Relaxed structures from a DFT study of one H2 molecule in amorphous SiBCN with 8% H (modelled as Si28B24N54C8H10)

They can include metastable forms, forms that only their symmetry keeps from distorting, and reference structures, such as a clean host or a free molecule. Many lattices were held, and may come from another functional. Learned potentials proposed many of the starting structures, and made any amorphous part.

A cell of the film with one added H2 (24 B, 8 C, 12 H, 54 N and 28 Si atoms), relaxed in r2SCAN+rVV10:
126
Lattice="10.9012 0.1096 -0.1954 0.1128 10.5023 0.195 -0.1975 0.1943 11.1791" pbc="T T T"
N 1.055 0.571 -0.004
B 2.426 1.237 0.045
Si 7.827 2.073 0.095
N 7.62 3.778 0.121
N 5.038 3.94 0.127
B 7.398 7.076 0.097
N 0.299 7.456 0.246
H 8.497 4.28 0.259
Si 3.373 3.778 0.496
N 10.823 3.081 0.697
B 9.885 7.253 0.652
B 1.656 7.613 0.805
Si 9.972 1.517 0.93
Si 3.539 9.662 0.891
N 2.737 2.293 1.007
Si 6.364 4.52 1.119
N 7.069 6.077 1.081
N 5.234 9.797 1.146
B 6.177 8.705 1.171
B 1.117 10.512 1.567
N 8.477 1.835 1.741
N 3.149 4.877 1.719
N 10.634 0.193 1.81
B 1.881 5.507 1.918
H 4.411 6.92 1.89
N 9.58 6.842 2.035
N 1.961 6.975 2.044
B 0.356 3.434 2.187
N 0.693 4.853 2.286
N 7.01 8.336 2.323
C 2.522 10.376 2.317
Si 7.882 6.819 2.393
H 4.853 7.232 2.406
Si 2.375 1.875 2.601
C 5.698 4.311 2.976
H 7.042 9.036 3.06
B 8.394 1.959 3.158
Si 3.873 4.472 3.173
Si 10.722 6.04 3.152
Si 10.67 0.811 3.416
C 0.614 2.355 3.368
N 3.452 2.756 3.596
Si 2.331 7.083 3.708
N 7.709 5.862 3.778
N 9.016 0.903 4.024
N 7.774 3.023 3.998
B 6.346 5.338 4.013
Si 2.856 9.976 4.062
Si 6.046 2.727 4.214
N 0.691 7.168 4.218
N 3.092 5.612 4.255
N 3.262 8.364 4.308
Si 8.519 4.47 4.459
C 10.299 4.716 4.522
N 1.198 10.387 4.638
N 6.415 0.943 4.73
N 3.842 0.351 4.93
B 7.95 0.492 4.981
B 3.417 2.981 5.047
H 3.995 8.131 4.972
Si 0.556 3.11 5.123
H 9.397 7.033 5.065
B 5.271 0.222 5.377
N 5.942 5.528 5.374
N 4.822 3.303 5.48
B 0.698 9.626 5.598
N 2.191 3.523 5.696
B 0.529 7.268 5.695
H 3.292 0.239 5.8
Si 2.592 5.227 5.914
N 9.994 6.862 5.889
B 4.963 4.658 5.998
B 9.907 5.339 5.996
N 8.282 4.903 6.229
N 1.624 6.567 6.392
N 7.659 7.804 6.475
C 8.539 10.272 6.526
N 0.017 2.026 6.55
Si 7.064 6.188 6.553
C 0.244 8.805 6.594
Si 9.394 8.304 6.842
N 5.544 9.916 6.802
N 4.01 5.275 6.898
Si 9.589 1.087 7.018
B 8.876 3.861 7.169
Si 7.136 9.308 7.241
H 7.497 2.248 7.335
C 10.308 4.445 7.263
N 8.487 2.487 7.388
H 2.494 0.767 7.804
B 0.063 2.946 7.759
B 1.582 6.618 7.795
N 2.711 10.252 7.923
N 6.24 5.939 8.072
Si 1.093 9.464 8.122
Si 4.368 9.648 8.102
Si 4.55 6.3 8.185
N 1.593 5.28 8.357
N 4.165 7.992 8.412
B 0.155 5.014 8.543
N 10.732 10.728 8.486
N 9.554 7.865 8.575
H 6.812 6.244 8.859
C 1.396 7.756 8.859
N 7.31 8.833 8.938
N 0.164 2.658 9.229
B 2.43 5.126 9.486
B 8.477 8.144 9.455
N 5.282 10.102 9.497
N 3.604 5.983 9.616
Si 10.588 1.224 9.683
N 10.556 5.466 9.688
Si 3.018 7.652 9.732
Si -0.071 7.123 9.781
B 6.237 9.057 9.831
H 5.038 4.347 10.33
N 2.011 4.256 10.504
N 9.067 1.455 10.568
Si 0.299 3.878 10.55
Si 4.966 0.522 10.698
N 3.274 0.705 10.665
N 6.088 1.754 10.861
N 8.55 7.593 10.855
H 5.522 2.628 11.022
N 6.182 8.263 11.04
N 2.649 8.447 11.275

A cell of the film with one added H2 (24 B, 8 C, 12 H, 54 N and 28 Si atoms), relaxed in r2SCAN+rVV10:
126
Lattice="10.9012 0.1096 -0.1954 0.1128 10.5023 0.195 -0.1975 0.1943 11.1791" pbc="T T T"
B 2.44 1.226 0.003
Si 7.841 2.061 0.053
N 7.634 3.766 0.081
N 5.052 3.928 0.085
B 7.411 7.064 0.055
H 8.511 4.268 0.219
N 0.312 7.445 0.203
Si 3.387 3.767 0.453
B 9.898 7.242 0.609
N 10.836 3.07 0.655
B 1.669 7.602 0.763
Si 3.552 9.651 0.848
Si 9.985 1.505 0.887
N 2.75 2.283 0.965
N 7.081 6.066 1.039
Si 6.378 4.509 1.077
B 6.192 8.694 1.129
N 5.247 9.785 1.103
B 1.131 10.501 1.525
N 8.49 1.822 1.699
N 3.164 4.868 1.675
N 10.648 0.181 1.768
H 4.459 6.889 1.844
B 1.895 5.496 1.875
N 9.594 6.829 1.992
N 1.97 6.964 2.002
B 0.37 3.422 2.144
N 0.708 4.841 2.244
N 7.026 8.327 2.279
C 2.536 10.365 2.274
Si 7.896 6.808 2.35
H 4.835 7.244 2.384
Si 2.389 1.864 2.559
C 5.712 4.3 2.934
H 7.062 9.028 3.015
B 8.408 1.948 3.115
Si 3.886 4.462 3.131
Si 10.736 6.029 3.108
C 0.627 2.344 3.325
Si 10.684 0.8 3.374
N 3.465 2.746 3.553
N 7.723 5.85 3.736
Si 2.344 7.073 3.665
N 9.03 0.891 3.982
N 7.788 3.012 3.955
B 6.36 5.327 3.97
Si 2.87 9.964 4.02
Si 6.061 2.715 4.172
N 3.105 5.601 4.212
N 0.704 7.156 4.176
N 3.277 8.353 4.264
Si 8.533 4.459 4.417
C 10.313 4.705 4.48
N 1.213 10.376 4.597
N 6.429 0.933 4.689
N 3.857 0.34 4.887
B 7.964 0.48 4.939
H 4.005 8.119 4.934
B 3.431 2.971 5.004
H 9.411 7.021 5.022
Si 0.569 3.099 5.081
B 5.285 0.211 5.335
N 5.956 5.517 5.332
N 4.836 3.292 5.438
B 0.712 9.614 5.556
N 2.205 3.512 5.654
B 0.542 7.257 5.653
H 3.306 0.23 5.757
N 10.007 6.851 5.847
Si 2.605 5.216 5.872
B 4.977 4.646 5.956
B 9.921 5.327 5.953
N 8.295 4.891 6.186
N 1.638 6.556 6.35
N 7.672 7.792 6.433
N 0.031 2.015 6.508
Si 7.078 6.176 6.511
C 8.553 10.259 6.483
C 0.258 8.793 6.552
Si 9.408 8.293 6.799
N 5.559 9.906 6.761
N 4.023 5.264 6.856
Si 9.603 1.075 6.976
B 8.89 3.849 7.126
C 10.321 4.434 7.22
Si 7.15 9.296 7.198
H 7.51 2.236 7.292
N 8.5 2.475 7.344
B 0.076 2.935 7.717
H 2.508 0.755 7.761
B 1.596 6.607 7.752
N 2.725 10.241 7.881
N 6.254 5.926 8.029
Si 4.564 6.288 8.143
Si 1.107 9.453 8.08
Si 4.382 9.636 8.059
N 1.607 5.268 8.314
N 4.179 7.98 8.369
N 10.745 10.716 8.444
B 0.168 5.003 8.501
N 9.567 7.854 8.533
H 6.826 6.228 8.817
C 1.41 7.744 8.816
N 7.324 8.823 8.896
N 0.177 2.647 9.187
B 2.443 5.115 9.443
B 8.49 8.131 9.412
N 5.294 10.09 9.456
Si 10.602 1.212 9.64
N 10.57 5.455 9.645
N 3.617 5.971 9.573
Si -0.057 7.111 9.738
Si 3.032 7.64 9.69
B 6.25 9.046 9.789
H 5.053 4.335 10.288
N 9.08 1.443 10.525
Si 0.312 3.867 10.508
N 2.025 4.244 10.461
N 3.288 0.694 10.624
Si 4.98 0.511 10.656
N 6.102 1.743 10.817
N 8.563 7.581 10.813
H 5.536 2.616 10.979
N 6.195 8.251 10.998
N 0.871 0.755 11.133
N 2.662 8.436 11.233

A cell of the film with one added H2 (24 B, 8 C, 12 H, 54 N and 28 Si atoms), relaxed in r2SCAN+rVV10:
126
Lattice="10.9012 0.1096 -0.1954 0.1128 10.5023 0.195 -0.1975 0.1943 11.1791" pbc="T T T"
N 1.005 0.609 0.024
B 2.377 1.275 0.07
N 4.995 3.957 0.15
B 7.339 7.094 0.121
N 2.79 8.294 0.113
Si 7.777 2.078 0.153
N 7.572 3.779 0.222
N 0.247 7.482 0.276
H 8.45 4.272 0.377
Si 3.332 3.812 0.521
N 10.774 3.116 0.722
B 9.828 7.279 0.679
B 1.609 7.645 0.828
Si 3.48 9.698 0.911
Si 9.936 1.54 0.958
N 2.685 2.332 1.033
N 7.004 6.096 1.103
Si 6.305 4.538 1.163
B 6.094 8.707 1.201
N 5.172 9.816 1.168
B 0.962 0.04 1.399
N 3.121 4.917 1.742
N 10.595 0.215 1.84
N 8.441 1.831 1.782
B 1.85 5.541 1.939
N 9.516 6.871 2.063
N 1.942 7.009 2.059
B 0.313 3.47 2.209
N 0.656 4.892 2.305
C 2.478 10.413 2.339
Si 7.812 6.833 2.422
N 6.881 8.318 2.373
Si 2.327 1.907 2.626
C 5.647 4.335 3.009
H 6.886 9.008 3.12
B 8.357 1.977 3.196
Si 3.827 4.501 3.201
Si 10.673 6.071 3.173
Si 10.633 0.838 3.444
C 0.568 2.388 3.39
N 3.403 2.785 3.621
Si 2.296 7.112 3.723
N 7.66 5.878 3.808
N 7.731 3.047 4.023
B 6.298 5.358 4.042
N 8.984 0.93 4.066
Si 2.823 10.003 4.079
Si 6.005 2.75 4.246
N 0.653 7.199 4.232
N 3.048 5.641 4.281
N 3.247 8.39 4.299
Si 8.474 4.493 4.494
C 10.254 4.747 4.541
N 1.168 10.417 4.664
N 6.377 0.968 4.76
N 3.806 0.376 4.95
B 7.913 0.514 5.015
H 3.966 8.156 4.977
B 3.37 3.01 5.071
Si 0.509 3.141 5.147
H 9.351 7.065 5.085
B 5.231 0.248 5.402
N 5.895 5.548 5.402
N 4.775 3.326 5.509
B 0.662 9.66 5.624
N 2.145 3.553 5.719
B 0.486 7.302 5.71
H 3.25 0.275 5.818
Si 2.543 5.256 5.939
N 9.952 6.896 5.906
B 4.914 4.682 6.026
B 9.87 5.371 6.014
N 8.24 4.936 6.26
N 1.579 6.601 6.413
N 7.615 7.835 6.493
N -0.025 2.056 6.571
Si 7.017 6.222 6.568
C 0.201 8.84 6.617
C 8.499 10.289 6.556
N 5.501 9.947 6.83
N 3.959 5.299 6.923
Si 9.349 8.339 6.862
Si 9.545 1.117 7.036
B 8.837 3.902 7.218
C 10.286 4.479 7.275
Si 7.09 9.332 7.266
H 7.465 2.274 7.403
N 8.457 2.507 7.392
H 2.443 0.808 7.823
B 0.022 2.978 7.775
B 1.539 6.656 7.816
N 2.664 10.294 7.945
N 6.176 6.025 8.083
Si 1.048 9.501 8.146
Si 4.319 9.687 8.124
Si 4.488 6.345 8.196
N 10.574 0.258 8.315
N 1.563 5.316 8.377
N 4.102 8.034 8.429
B 0.13 5.048 8.56
N 9.504 7.893 8.6
H 6.721 6.45 8.832
C 1.348 7.791 8.881
H 7.857 4.563 9.007
N 7.257 8.853 8.964
H 8.548 4.858 9.091
N 0.116 2.692 9.254
B 2.393 5.165 9.511
B 8.426 8.165 9.48
N 5.233 10.13 9.524
N 3.563 6.024 9.641
Si 10.786 7.269 9.61
Si 10.537 1.257 9.706
N 10.529 5.499 9.705
Si 2.968 7.689 9.757
B 6.184 9.082 9.859
H 4.99 4.4 10.36
N 1.972 4.293 10.528
N 9.019 1.482 10.6
Si 0.263 3.906 10.573
Si 4.915 0.547 10.726
N 3.225 0.744 10.69
N 6.041 1.774 10.894
N 8.495 7.612 10.88
H 5.478 2.654 11.045
N 6.127 8.284 11.065

A cell of the film with one added H2 (24 B, 8 C, 12 H, 54 N and 28 Si atoms), relaxed in r2SCAN+rVV10:
126
Lattice="10.9703 0.2068 0.0665 0.2069 11.0566 -0.1775 0.0675 -0.1808 11.4606" pbc="T T T"
Si 3.741 2.138 0.035
B 9.994 6.776 -0.016
H 2.237 0.407 0.108
B 4.811 7.305 0.117
Si 7.477 7.024 0.255
H 7.708 10.565 0.481
N 8.969 4.254 0.581
N 1.979 6.035 0.643
N 6.88 2.052 0.845
Si 3.365 4.997 0.847
N 4.842 5.97 0.891
B 10.24 4.778 1.126
N 10.475 6.223 1.264
Si 7.925 3.239 1.39
N 0.111 3.491 1.54
B 0.888 6.04 1.629
N 4.137 2.092 1.711
B 6.085 5.562 1.651
B 1.419 3.304 2.039
C 7.254 6.514 1.979
Si 5.746 2.315 2.095
N 6.367 4.058 2.172
N 2.78 4.198 2.283
N 8.905 2.519 2.63
H 1.524 1.233 2.744
N 1.871 2.177 2.683
B 10.107 3.363 2.707
B 3.265 2.717 2.832
H 4.325 9.833 2.808
N 1.197 5.806 3.064
H 6.667 4.31 3.157
B 2.595 5.382 3.236
N 4.496 10.67 3.366
C 6.222 1.426 3.645
B 5.945 10.992 3.585
N 10.214 4.306 3.745
Si 7.247 6.711 3.831
Si 8.071 1.713 3.946
B 0.515 4.864 3.954
N 5.548 7.361 4.043
N 3.752 2.973 4.25
N 3.538 5.647 4.319
N 6.647 10.016 4.395
N 8.641 0.177 4.493
N 7.334 5.073 4.503
B 4.726 6.356 4.736
B 3.986 10.582 4.738
Si 8.899 4.389 4.823
H 9.531 0.289 4.98
Si 4.946 2.02 4.951
Si 5.526 8.783 4.99
B 7.925 10.38 5.039
N 1.303 4.323 5.089
N 8.291 2.814 5.257
Si 3.015 4.187 5.275
N 8.183 7.316 5.305
N 3.793 9.271 5.316
H 8.43 8.295 5.415
N 4.03 0.707 5.748
H 1.201 7.813 5.684
N 9.853 5.364 5.928
Si 6.465 4.743 6.002
N 5.309 6.015 6.07
C 5.836 2.993 6.206
H 0.675 7.884 6.212
B 7.298 2.44 6.3
Si 0.208 4.241 6.402
N 8.255 9.94 6.386
H 9.113 10.357 6.743
Si 8.802 6.397 6.764
C 5.754 8.577 6.798
N 10.429 2.99 7.007
N 3.324 4.09 7.005
B 3.673 0.698 7.13
B 5.648 7.046 7.07
Si 3.939 9.071 7.061
C 7.692 4.928 7.431
N 7.869 1.923 7.495
Si 4.687 3.156 7.647
Si 7.039 9.604 7.596
H 0.61 0.971 7.746
Si 8.854 3.331 7.734
N 3.323 10.625 7.719
C 0.955 4.693 8.041
N 4.051 1.638 8.145
B 2.514 4.756 8.066
N 9.649 7.121 8.148
N 3.438 7.903 8.229
N 6.318 0.115 8.314
N 5.552 6.528 8.444
Si 0.162 2.92 8.536
B 7.228 1.238 8.562
B 4.134 6.631 8.636
N 0.909 1.322 8.663
Si 6.579 5.231 8.939
Si 10.991 6.289 8.967
N 7.558 8.861 9.081
Si 4.833 0.36 9.175
C 5.432 3.78 9.229
N 9.55 3.409 9.303
C 3.266 5.462 9.308
Si 2.026 0.213 9.356
Si 9.095 8.246 9.447
N 10.403 9.407 9.452
B 0.785 8.767 9.606
H 10.187 10.394 9.561
N 1.012 7.311 9.708
Si 3.487 8.829 9.737
N 1.926 9.661 9.755
N 4.868 9.851 9.796
N 7.301 1.79 9.899
B 6.045 2.512 9.9
B 4.102 4.275 9.908
Si 8.998 4.571 10.421
N 7.52 5.485 10.357
N 10.345 5.624 10.386
Si 6.404 9.257 10.397
Si 2.318 6.532 10.539
N 5.192 1.453 10.564
N 2.573 0.919 10.867
N 3.628 7.637 10.961
B 6.724 0.986 11.133
N 3.565 3.615 11.095
N 9.05 7.614 11.144
N 6.134 7.794 11.285
N 7.055 10.584 11.252

A cell of the film with one added H2 (24 B, 8 C, 12 H, 54 N and 28 Si atoms), relaxed in r2SCAN+rVV10:
126
Lattice="10.9703 0.2068 0.0665 0.2069 11.0566 -0.1775 0.0675 -0.1808 11.4606" pbc="T T T"
Si 3.738 2.142 0.036
B 9.991 6.782 -0.015
H 2.237 0.409 0.105
B 4.808 7.309 0.116
Si 7.473 7.029 0.256
H 7.7 10.569 0.486
N 8.966 4.259 0.582
N 1.977 6.041 0.645
N 6.879 2.056 0.848
Si 3.361 5.001 0.848
N 4.839 5.974 0.891
B 10.237 4.783 1.127
N 10.473 6.228 1.265
Si 7.923 3.244 1.393
N 0.108 3.497 1.542
B 0.886 6.045 1.63
N 4.136 2.098 1.712
B 6.082 5.567 1.652
B 1.417 3.309 2.04
C 7.25 6.52 1.98
Si 5.744 2.319 2.097
N 6.365 4.063 2.174
N 2.778 4.202 2.285
N 8.903 2.525 2.632
H 1.523 1.236 2.74
N 1.869 2.181 2.683
B 10.105 3.369 2.709
B 3.263 2.721 2.832
H 4.322 9.84 2.808
N 1.195 5.812 3.066
H 6.665 4.316 3.158
B 2.593 5.387 3.238
N 4.493 10.678 3.365
C 6.22 1.432 3.647
B 5.943 10.998 3.586
N 10.211 4.312 3.747
Si 7.244 6.718 3.832
Si 8.07 1.718 3.95
B 0.513 4.87 3.955
N 5.545 7.366 4.044
N 3.749 2.976 4.25
N 3.537 5.65 4.32
N 6.644 10.021 4.394
N 8.639 0.183 4.498
N 7.331 5.08 4.505
B 4.723 6.361 4.738
B 3.984 10.588 4.738
Si 8.896 4.397 4.825
H 9.527 0.292 4.989
Si 4.944 2.026 4.952
Si 5.522 8.788 4.99
B 7.921 10.385 5.041
N 1.3 4.328 5.091
N 8.288 2.821 5.259
Si 3.013 4.191 5.276
N 8.18 7.323 5.305
N 3.789 9.277 5.315
H 8.434 8.301 5.412
N 4.029 0.713 5.749
N 9.852 5.373 5.929
H 0.784 9.133 5.906
Si 6.462 4.75 6.004
N 5.306 6.021 6.072
C 5.833 2.999 6.207
B 7.295 2.447 6.302
Si 0.205 4.248 6.404
N 8.249 9.947 6.388
H 0.414 8.945 6.53
H 9.106 10.368 6.744
Si 8.8 6.405 6.765
C 5.749 8.585 6.799
N 10.425 2.997 7.007
N 3.321 4.093 7.006
B 3.671 0.702 7.132
B 5.644 7.053 7.072
Si 3.932 9.078 7.059
C 7.689 4.936 7.433
N 7.866 1.931 7.497
Si 4.685 3.16 7.649
Si 7.035 9.609 7.598
H 0.605 0.975 7.747
Si 8.852 3.338 7.734
N 3.316 10.631 7.717
C 0.952 4.7 8.043
N 4.051 1.641 8.147
B 2.512 4.76 8.067
N 9.649 7.129 8.148
N 3.432 7.908 8.227
N 6.318 0.121 8.32
N 5.548 6.536 8.446
Si 0.159 2.925 8.536
B 7.227 1.245 8.565
B 4.13 6.637 8.636
N 0.906 1.328 8.663
Si 6.575 5.238 8.94
Si 10.988 6.295 8.968
N 7.554 8.864 9.081
Si 4.833 0.366 9.178
C 5.43 3.786 9.231
N 9.548 3.414 9.304
C 3.263 5.467 9.309
Si 2.023 0.218 9.354
Si 9.092 8.252 9.449
N 10.399 9.414 9.457
B 0.781 8.773 9.611
H 10.182 10.4 9.571
N 1.009 7.317 9.71
Si 3.484 8.834 9.737
N 1.923 9.666 9.756
N 4.865 9.856 9.796
N 7.299 1.797 9.902
B 6.043 2.519 9.902
B 4.098 4.28 9.909
Si 8.995 4.577 10.423
N 7.517 5.491 10.358
N 10.341 5.63 10.387
Si 6.401 9.262 10.397
Si 2.315 6.537 10.54
N 5.191 1.46 10.567
N 2.573 0.923 10.865
N 3.625 7.643 10.96
B 6.723 0.992 11.135
N 3.559 3.619 11.095
N 9.046 7.619 11.146
N 6.131 7.8 11.287
N 7.053 10.589 11.252

A cell of the film with one added H2 (24 B, 8 C, 12 H, 54 N and 28 Si atoms), relaxed in r2SCAN+rVV10:
126
Lattice="10.9703 0.2068 0.0665 0.2069 11.0566 -0.1775 0.0675 -0.1808 11.4606" pbc="T T T"
Si 3.74 2.145 0.033
B 9.993 6.785 -0.018
H 2.231 0.418 0.107
B 4.81 7.312 0.114
Si 7.475 7.033 0.254
H 7.705 10.572 0.479
N 8.966 4.264 0.58
N 1.979 6.043 0.643
N 6.878 2.06 0.843
Si 3.364 5.004 0.846
N 4.84 5.978 0.889
B 10.238 4.786 1.125
N 10.474 6.231 1.263
Si 7.923 3.246 1.388
N 0.109 3.499 1.537
B 6.083 5.57 1.649
B 0.888 6.046 1.628
N 4.136 2.098 1.709
B 1.418 3.31 2.034
C 7.251 6.523 1.978
Si 5.744 2.322 2.093
N 6.365 4.066 2.171
N 2.78 4.203 2.281
N 8.904 2.525 2.626
H 1.52 1.239 2.743
N 1.869 2.182 2.677
B 10.106 3.367 2.704
B 3.263 2.72 2.83
H 4.313 9.847 2.804
N 1.196 5.809 3.064
H 6.665 4.317 3.155
B 2.594 5.386 3.236
N 4.488 10.681 3.363
C 6.219 1.433 3.642
B 5.939 10.999 3.58
N 10.213 4.309 3.744
Si 7.244 6.718 3.83
Si 8.069 1.717 3.942
B 0.514 4.866 3.953
N 5.544 7.365 4.041
N 3.747 2.974 4.249
N 3.538 5.648 4.319
N 6.638 10.021 4.388
N 8.634 0.178 4.482
N 7.333 5.08 4.502
B 4.723 6.359 4.736
B 3.985 10.591 4.737
Si 8.898 4.395 4.821
Si 4.946 2.027 4.949
H 9.531 0.276 4.958
Si 5.519 8.788 4.985
B 7.917 10.385 5.031
N 1.301 4.324 5.089
H 0.904 0.107 5.334
N 8.291 2.818 5.253
Si 3.013 4.189 5.274
N 8.18 7.324 5.302
N 3.786 9.28 5.314
H 0.682 0.82 5.398
H 8.426 8.303 5.412
N 4.037 0.713 5.749
N 9.853 5.374 5.924
Si 6.464 4.75 6.001
N 5.308 6.021 6.07
C 5.836 3.001 6.204
B 7.298 2.447 6.297
Si 0.206 4.252 6.402
N 8.249 9.949 6.379
H 9.105 10.371 6.734
Si 8.802 6.406 6.762
C 5.751 8.585 6.794
N 10.426 3.002 7.006
N 3.322 4.095 7.004
B 3.674 0.705 7.129
B 5.645 7.054 7.069
Si 3.936 9.081 7.058
C 7.691 4.937 7.43
N 7.868 1.932 7.493
Si 4.687 3.163 7.646
Si 7.036 9.611 7.593
H 0.607 0.975 7.746
Si 8.852 3.341 7.734
N 3.319 10.634 7.716
C 0.954 4.703 8.04
N 4.051 1.646 8.144
B 2.513 4.762 8.065
N 9.65 7.13 8.145
N 3.433 7.911 8.225
N 6.318 0.123 8.314
N 5.549 6.538 8.443
Si 0.16 2.928 8.535
B 7.227 1.246 8.561
B 4.132 6.639 8.634
N 0.906 1.331 8.662
Si 6.577 5.24 8.938
Si 10.99 6.298 8.966
N 7.556 8.867 9.077
Si 4.833 0.367 9.173
C 5.432 3.789 9.228
N 9.549 3.417 9.303
C 3.264 5.47 9.307
Si 2.024 0.222 9.354
Si 9.094 8.255 9.445
N 10.401 9.416 9.454
B 0.783 8.776 9.607
H 10.185 10.404 9.561
N 1.01 7.319 9.71
Si 3.484 8.837 9.735
N 1.924 9.669 9.754
N 4.866 9.858 9.792
N 7.3 1.799 9.898
B 6.044 2.52 9.898
B 4.101 4.283 9.907
Si 8.996 4.58 10.421
N 7.518 5.494 10.355
N 10.343 5.633 10.385
Si 6.403 9.265 10.394
Si 2.317 6.539 10.539
N 5.192 1.461 10.562
N 2.572 0.927 10.864
N 3.627 7.645 10.958
B 6.722 0.994 11.131
N 3.564 3.622 11.094
N 9.048 7.622 11.143
N 7.053 10.591 11.25
N 6.133 7.803 11.283

A cell of the film with one added H2 (24 B, 8 C, 12 H, 54 N and 28 Si atoms), relaxed in r2SCAN+rVV10:
126
Lattice="10.9703 0.2068 0.0665 0.2069 11.0566 -0.1775 0.0675 -0.1808 11.4606" pbc="T T T"
Si 3.737 2.144 0.033
B 9.992 6.784 -0.018
H 2.231 0.414 0.101
H 9.965 0.984 0.124
B 4.809 7.312 0.113
Si 7.474 7.032 0.253
H 7.689 10.567 0.494
N 8.966 4.262 0.58
N 1.979 6.043 0.642
N 6.882 2.055 0.848
Si 3.363 5.003 0.846
N 4.84 5.977 0.887
B 10.238 4.786 1.125
N 10.474 6.231 1.262
Si 7.925 3.245 1.391
N 0.108 3.5 1.541
B 6.082 5.568 1.648
B 0.888 6.047 1.627
N 4.136 2.099 1.709
B 1.417 3.311 2.037
C 7.251 6.521 1.977
Si 5.744 2.321 2.095
N 6.364 4.065 2.17
N 2.779 4.203 2.282
N 8.903 2.53 2.633
H 1.522 1.238 2.74
N 1.868 2.183 2.679
B 10.105 3.373 2.708
B 3.263 2.722 2.83
H 4.321 9.842 2.802
N 1.197 5.813 3.063
H 6.664 4.317 3.155
B 2.594 5.387 3.236
N 4.493 10.679 3.36
C 6.219 1.433 3.644
B 5.942 10.999 3.582
N 10.212 4.315 3.746
Si 7.243 6.718 3.83
Si 8.068 1.721 3.947
B 0.515 4.872 3.953
N 5.545 7.365 4.041
N 3.748 2.975 4.248
N 3.538 5.648 4.319
N 6.643 10.021 4.389
N 8.637 0.184 4.491
N 7.33 5.08 4.502
B 4.723 6.36 4.736
B 3.982 10.588 4.732
Si 8.896 4.398 4.823
H 9.528 0.292 4.977
Si 4.943 2.025 4.95
Si 5.521 8.788 4.986
B 7.92 10.386 5.036
N 1.301 4.33 5.089
N 8.289 2.821 5.258
Si 3.014 4.19 5.274
N 8.179 7.323 5.302
N 3.789 9.276 5.308
H 8.428 8.302 5.41
N 4.028 0.711 5.746
N 9.852 5.375 5.927
Si 6.461 4.749 6.002
N 5.306 6.022 6.07
C 5.834 2.997 6.206
B 7.296 2.447 6.301
Si 0.206 4.251 6.4
N 8.249 9.948 6.383
H 9.106 10.367 6.741
Si 8.8 6.406 6.763
C 5.747 8.588 6.795
N 10.426 3.001 7.005
N 3.321 4.088 7.005
B 3.666 0.696 7.127
B 5.643 7.056 7.069
Si 3.928 9.081 7.053
C 7.689 4.936 7.43
N 7.869 1.933 7.496
Si 4.685 3.155 7.648
Si 7.035 9.61 7.594
H 0.621 0.988 7.734
Si 8.853 3.341 7.733
N 3.294 10.628 7.703
C 0.954 4.703 8.039
N 4.054 1.632 8.145
B 2.513 4.76 8.065
N 9.648 7.128 8.145
N 3.431 7.91 8.223
N 6.325 0.122 8.322
N 5.548 6.538 8.443
Si 0.163 2.93 8.532
B 7.232 1.246 8.566
B 4.13 6.639 8.633
N 0.912 1.337 8.655
Si 6.575 5.239 8.937
Si 10.989 6.297 8.964
N 7.554 8.863 9.077
Si 4.843 0.371 9.182
C 5.431 3.786 9.228
Si 2.022 0.219 9.348
N 9.55 3.415 9.304
C 3.264 5.468 9.306
Si 9.093 8.253 9.444
N 10.399 9.412 9.449
B 0.781 8.773 9.604
H 10.184 10.396 9.585
N 1.01 7.317 9.707
Si 3.482 8.837 9.732
N 1.921 9.668 9.756
N 4.865 9.859 9.786
N 7.302 1.8 9.903
B 6.046 2.522 9.902
B 4.1 4.281 9.907
Si 8.995 4.58 10.42
N 7.516 5.493 10.355
N 10.342 5.632 10.384
Si 6.402 9.263 10.392
Si 2.316 6.538 10.537
N 5.193 1.464 10.566
N 2.573 0.925 10.86
H 9.807 1.271 11.047
N 3.627 7.645 10.955
B 6.727 0.992 11.136
N 3.562 3.621 11.094
N 9.047 7.621 11.143
N 7.052 10.589 11.249
N 6.132 7.803 11.283
